Relaxed surfaces of Se2NaTa (P63/mmc)

Miller indices refer to the conventional cell with roughly a = 3.5 Å, c = 15.0 Å. A slab's termination, or an adsorbate's site, needn't be the most stable one. Unless it was free, the lattice is the bulk crystal's, which may come from another functional.

A (0001) slab (4 Na, 8 Se and 4 Ta atoms), relaxed in r2SCAN:
16
Lattice="3.5401 0 0 0 6.1317 0 0 0 29.7615" pbc="T T F"
Na 0 0.004 7.69
Se 1.77 1.041 9.549
Se 0 4.068 9.53
Ta 0 2.053 11.164
Ta 1.77 5.1 11.155
Se 1.77 1.019 12.805
Se 0 4.09 12.807
Na 0 0.003 14.884
Na 1.77 3.063 14.878
Se 0 2.047 16.956
Se 1.77 5.107 16.955
Ta 1.77 1.013 18.597
Ta 0 4.097 18.606
Se 0 2.025 20.212
Se 1.77 5.13 20.232
Na 1.77 3.062 22.071

A (0001) slab (2 Na, 4 Se and 2 Ta atoms), relaxed in r2SCAN with the first 3 atoms held:
8
Lattice="3.5401 0 0 -1.7701 3.0658 0 0 0 27.687" pbc="T T F"
Ta 0 2.044 11.165
Se 1.77 1.022 12.806
Na 0 0 14.881
Na 0 0 7.406
Se 1.77 1.022 9.527
Se 0 2.044 16.933
Ta 1.77 1.022 18.591
Se 0 2.044 20.191

A (10-10) slab (16 Na, 32 Se and 16 Ta atoms), relaxed in r2SCAN:
64
Lattice="7.0803 0 0 3.5401 14.8615 0 0 0 28.1853" pbc="T T F"
Se 3.281 13.203 7.513
Se 3.517 9.342 8.313
Se 7.004 9.695 8.344
Ta 4.88 11.416 8.305
Se 6.905 12.932 8.533
Ta 9.037 11.348 8.879
Na 1.627 0.237 9.089
Na 5.259 0.254 9.072
Na 8.778 7.292 9.252
Na 5.365 7.345 9.364
Se 7.073 2.1 10.438
Se 3.539 2.096 10.453
Se 3.545 5.336 10.489
Se 7.094 5.307 10.46
Ta 6.846 11.097 10.633
Ta 3.863 10.956 10.749
Se 8.934 12.682 11.242
Se 8.835 9.444 11.389
Ta 1.779 3.696 11.567
Ta 5.318 3.705 11.569
Se 5.422 9.198 11.69
Se 5.316 12.849 11.674
Na 3.617 0.022 12.392
Na 7.055 0.03 12.373
Na 3.509 7.304 12.533
Na 7.205 7.254 12.516
Ta 8.873 11.068 13.471
Se 1.765 2.021 13.57
Se 5.378 2.017 13.561
Se 1.774 5.284 13.644
Se 5.374 5.312 13.633
Ta 5.365 11.069 13.592
Se 3.545 12.717 14.504
Se 7.145 12.745 14.515
Ta 3.593 3.637 14.556
Se 3.536 9.454 14.579
Se 7.149 9.45 14.588
Ta 7.101 3.636 14.677
Na 5.279 14.737 15.616
Na 8.975 14.686 15.632
Na 5.385 7.453 15.758
Na 8.827 7.463 15.778
Se 3.651 1.767 16.461
Se 3.543 5.417 16.473
Ta 3.55 11.13 16.582
Ta 7.089 11.139 16.579
Se 7.062 2.014 16.761
Se 7.162 5.252 16.905
Ta 2.09 3.526 17.401
Ta 5.074 3.668 17.515
Se 5.309 9.53 17.694
Se 8.844 9.534 17.71
Se 8.864 12.741 17.689
Se 5.316 12.769 17.66
Na 7.135 14.78 18.788
Na 10.546 14.727 18.895
Na 3.399 7.69 19.085
Na 7.03 7.686 19.068
Ta 7.264 3.922 19.269
Se 5.131 5.509 19.612
Se 1.744 1.917 19.838
Se 5.232 2.271 19.806
Ta 3.107 3.991 19.843
Se 1.509 5.78 20.633

A (10-11) slab (16 Na, 32 Se and 16 Ta atoms), relaxed in r2SCAN:
64
Lattice="7.0803 0 0 1.7701 15.1744 0 0 0 26.9105" pbc="T T F"
Se 3.246 1.311 7.321
Na 6.97 7.458 7.455
Se 6.89 1.383 8.372
Ta 4.853 2.897 8.442
Na 3.43 14.28 8.449
Na 6.865 14.377 8.65
Se 6.989 4.607 8.766
Se 3.506 4.939 8.839
Se 1.684 9.141 8.846
Se 5.224 9.123 8.892
Ta 1.945 2.868 9.029
Se 1.679 12.286 9.506
Se 5.209 12.281 9.547
Na 1.689 6.699 10.234
Na 5.278 6.682 10.349
Ta 3.442 10.469 10.27
Ta 7.005 10.477 10.262
Ta 6.832 2.765 10.785
Ta 3.868 2.882 10.934
Se 1.853 1.095 11.08
Se 5.31 0.842 11.487
Se 1.743 4.233 11.825
Na 1.831 13.906 11.796
Se 3.43 8.453 11.908
Se 7.054 8.469 11.913
Na 5.238 13.848 11.9
Se 5.432 4.431 12.196
Se 3.439 11.666 12.613
Se 7.055 11.66 12.599
Ta 5.234 9.855 13.205
Ta 1.717 9.833 13.33
Na 3.386 5.971 13.395
Na 7.234 6.106 13.515
Ta 1.823 2.244 13.58
Ta 5.386 2.223 13.706
Se 0.102 0.411 14.297
Se 3.565 0.417 14.311
Se 5.188 7.646 14.714
Se 3.567 3.609 14.998
Se 7.191 3.624 15.002
Na 7.152 13.404 15.01
Se 1.797 7.844 15.085
Na 3.479 13.346 15.115
Se 5.311 11.236 15.423
Se 1.688 10.982 15.831
Ta 6.752 9.196 15.977
Ta 3.789 9.313 16.126
Ta 3.615 1.6 16.649
Ta 7.179 1.609 16.64
Na 5.342 5.396 16.562
Na 1.851 5.378 16.677
Se 3.631 14.966 17.404
Se 7.181 14.971 17.364
Ta 1.595 9.209 17.882
Se 5.396 2.954 18.019
Se 1.856 2.937 18.064
Se 7.114 7.139 18.071
Se 3.632 7.47 18.144
Na 5.525 12.875 18.26
Ta 5.768 9.18 18.468
Se 3.731 10.694 18.539
Na 1.88 12.972 18.461
Na 3.65 4.62 19.455
Se 7.374 10.766 19.59
